Relaxed structures: I4/mmm PbF4(001) on F-43m SiC(110)

3 cells of PbF4(001) on 4 of SiC(110), with [110] along [1-10]; the film is strained by +1.6% and −4.2% in the plane and +0.3% along its normal. The learned potential PET-MAD placed the film on the substrate, for up to three pairs of terminations. DFT then relaxed up to 6 Å on each side of the interface, with the rest of the substrate held and the rest of the film rigid, and the same atoms of each slab alone.

The interface (48 C, 60 F, 15 Pb and 48 Si atoms), relaxed in r2SCAN+rVV10:
171
Lattice="-6.1523 0 0 -3.0762 -8.7007 0 0 0 51.2" pbc="T T F"
C -6.155 -7.572 6.534
C -3.079 -7.572 6.534
C -6.155 -3.221 6.534
C -3.079 -3.221 6.534
Si -7.694 -6.748 6.771
Si -4.618 -6.748 6.771
Si -4.618 -2.398 6.771
Si -1.542 -2.398 6.771
Si -6.154 -8.698 8.003
Si -3.077 -8.698 8.003
C -7.692 -5.41 8.041
C -4.616 -5.41 8.041
Si -6.153 -4.348 8.003
Si -3.077 -4.348 8.003
C -4.616 -1.059 8.041
C -1.54 -1.059 8.041
C -6.154 -7.616 9.585
C -3.078 -7.616 9.585
Si -7.692 -6.528 9.611
Si -4.616 -6.528 9.611
C -6.154 -3.266 9.585
C -3.078 -3.266 9.585
Si -4.616 -2.178 9.611
Si -1.539 -2.178 9.611
Si -6.153 -8.698 11.126
Si -3.077 -8.698 11.126
C -7.692 -5.434 11.13
C -4.616 -5.434 11.13
Si -6.153 -4.348 11.126
Si -3.077 -4.348 11.126
C -4.616 -1.084 11.13
C -1.54 -1.084 11.13
C -6.152 -7.613 12.665
C -3.076 -7.613 12.665
Si -7.69 -6.526 12.665
Si -4.614 -6.526 12.665
C -6.152 -3.263 12.665
C -3.076 -3.263 12.665
Si -4.614 -2.175 12.665
Si -1.538 -2.175 12.665
C -7.69 -5.438 14.203
C -4.614 -5.438 14.203
Si -6.152 -4.35 14.203
Si -3.076 -4.35 14.203
C -4.614 -1.088 14.203
C -1.538 -1.088 14.203
Si -3.076 0 14.203
Si 0 0 14.203
C -6.152 -7.613 15.741
C -3.076 -7.613 15.741
Si -7.69 -6.526 15.741
Si -4.614 -6.526 15.741
C -6.152 -3.263 15.741
C -3.076 -3.263 15.741
Si -4.614 -2.175 15.741
Si -1.538 -2.175 15.741
C -7.69 -5.438 17.279
C -4.614 -5.438 17.279
Si -6.152 -4.35 17.279
Si -3.076 -4.35 17.279
C -4.614 -1.088 17.279
C -1.538 -1.088 17.279
Si -3.076 0 17.279
Si 0 0 17.279
C -6.149 -7.619 18.827
C -3.075 -7.611 18.824
Si -7.686 -6.527 18.818
Si -4.615 -6.525 18.818
C -6.151 -3.26 18.818
C -3.074 -3.26 18.816
Si -4.613 -2.176 18.818
Si -1.536 -2.172 18.82
C -7.685 -5.439 20.338
C -4.613 -5.428 20.345
Si -6.153 -4.35 20.357
Si -3.065 -4.349 20.356
C -4.612 -1.085 20.359
C -1.53 -1.096 20.363
Si -3.067 0.001 20.385
Si 0 -0.001 20.363
C -6.143 -7.598 21.931
C -3.073 -7.552 21.925
Si -7.673 -6.5 21.924
Si -4.615 -6.499 21.883
C -6.135 -3.29 21.916
C -3.066 -3.264 21.892
Si -4.607 -2.214 21.912
Si -1.524 -2.191 21.935
C -7.676 -5.322 23.31
C -4.619 -0.979 23.261
C -1.542 -1.003 23.34
Si -6.175 -0.132 23.252
C -4.562 -5.39 23.421
Si -6.152 -4.385 23.478
Si -3.025 -4.322 23.45
Si -3.074 -0.049 23.474
F -4.395 -6.338 24.489
F -6.181 -3.376 24.702
F -3.03 -3.338 24.684
F -6.317 -7.876 24.794
F -4.881 -1.41 25.966
F -2.681 -7.446 26.351
F -1.857 -1.235 26.438
F -7.771 -4.949 26.541
F -4.603 -4.561 26.558
Pb -6.362 -2.678 27.261
Pb -3.624 -0.126 27.365
Pb -3.245 -5.801 27.481
F -4.74 -6.968 28.262
F -4.985 -1.457 28.69
F -8.277 -7.291 29.084
F -2.754 -4.611 29.06
F -5.577 -4.431 29.137
F -2.134 -1.517 29.116
Pb -8.457 -7.383 31.124
F -6.914 -5.94 31.122
F -3.851 -5.941 31.125
Pb -5.381 -4.482 31.124
F -6.928 -3.041 31.125
F -3.838 -3.04 31.122
Pb -2.305 -1.582 31.124
F -3.851 -0.14 31.125
F -0.762 -0.139 31.122
F -5.383 -7.385 32.994
F -2.307 -4.484 32.994
F -5.383 -1.584 32.994
F -8.459 -7.387 33.11
F -5.383 -4.487 33.11
F -2.307 -1.587 33.11
Pb -5.381 -7.383 34.98
F -6.928 -5.941 34.981
F -3.838 -5.94 34.978
Pb -2.305 -4.482 34.98
F -6.914 -3.04 34.978
F -3.851 -3.041 34.981
Pb -5.381 -1.582 34.98
F -3.838 -0.139 34.978
F -0.775 -0.14 34.981
F -8.46 -7.385 36.85
F -5.383 -4.484 36.85
F -2.307 -1.584 36.85
F -5.383 -7.387 36.965
F -2.307 -4.487 36.965
F -5.383 -1.587 36.965
Pb -8.457 -7.383 38.836
F -6.914 -5.94 38.834
F -3.851 -5.941 38.837
Pb -5.381 -4.482 38.836
F -6.928 -3.041 38.837
F -3.838 -3.04 38.834
Pb -2.305 -1.582 38.836
F -3.851 -0.14 38.837
F -0.762 -0.139 38.834
F -8.46 -7.386 40.813
F -5.384 -4.485 40.813
F -2.308 -1.585 40.813
F -5.383 -7.378 40.852
F -2.307 -4.478 40.852
F -5.383 -1.577 40.852
Pb -5.378 -7.373 42.824
Pb -2.302 -4.473 42.824
Pb -5.378 -1.573 42.824
F -3.813 -5.953 42.878
F -6.942 -5.95 42.879
F -6.89 -3.053 42.878
F -3.866 -3.05 42.879
F -3.813 -0.153 42.878
F -0.79 -0.149 42.879
F -5.384 -7.358 44.782
F -2.308 -4.458 44.782
F -5.384 -1.558 44.782

The strained slab of I4/mmm PbF4(001) alone (60 F and 15 Pb atoms), relaxed in r2SCAN+rVV10:
75
Lattice="-6.1523 0 0 -3.0762 -8.7007 0 0 0 33.6" pbc="T T F"
F -5.673 -7.743 7.045
F -2.564 -4.758 7.028
F -5.568 -1.862 7.074
F -3.943 -6.391 8.893
F -7.027 -6.103 8.925
Pb -5.623 -7.684 9.002
Pb -2.55 -4.796 8.985
F -4.179 -3.433 8.988
F -7.235 -3.272 8.955
Pb -5.631 -1.891 9.031
F -1.081 -0.506 8.977
F -4.152 -0.374 9.034
F -8.714 -7.687 10.983
F -5.615 -7.651 10.977
F -5.643 -4.784 10.983
F -2.562 -4.816 10.96
F -5.653 -1.903 11.006
F -2.595 -1.885 10.983
Pb -8.726 -7.684 12.959
F -7.182 -6.241 12.957
F -4.12 -6.242 12.96
Pb -5.65 -4.784 12.959
F -7.196 -3.342 12.96
F -4.106 -3.341 12.957
Pb -2.574 -1.883 12.959
F -4.12 -0.442 12.96
F -1.03 -0.441 12.957
F -5.652 -7.686 14.829
F -2.576 -4.786 14.829
F -5.652 -1.885 14.829
F -8.727 -7.689 14.945
F -5.651 -4.788 14.945
F -2.575 -1.888 14.945
Pb -5.65 -7.684 16.815
F -7.196 -6.242 16.816
F -4.106 -6.241 16.813
Pb -2.574 -4.784 16.815
F -7.182 -3.341 16.813
F -4.12 -3.342 16.816
Pb -5.65 -1.883 16.815
F -4.106 -0.441 16.813
F -1.044 -0.442 16.816
F -8.728 -7.686 18.685
F -5.652 -4.786 18.685
F -2.576 -1.885 18.685
F -5.651 -7.689 18.801
F -2.575 -4.788 18.801
F -5.651 -1.888 18.801
Pb -8.726 -7.684 20.671
F -7.182 -6.241 20.669
F -4.12 -6.242 20.672
Pb -5.65 -4.784 20.671
F -7.196 -3.342 20.672
F -4.106 -3.341 20.669
Pb -2.574 -1.883 20.671
F -4.12 -0.442 20.672
F -1.03 -0.441 20.669
F -8.729 -7.687 22.648
F -5.653 -4.787 22.648
F -2.577 -1.886 22.648
F -5.651 -7.679 22.687
F -2.575 -4.779 22.687
F -5.651 -1.879 22.687
Pb -5.647 -7.675 24.66
F -7.211 -6.251 24.714
F -4.082 -6.255 24.713
Pb -2.571 -4.774 24.66
F -7.158 -3.355 24.713
F -4.134 -3.351 24.714
Pb -5.647 -1.874 24.66
F -4.082 -0.454 24.713
F -1.058 -0.451 24.714
F -5.652 -7.66 26.617
F -2.576 -4.759 26.617
F -5.652 -1.859 26.617
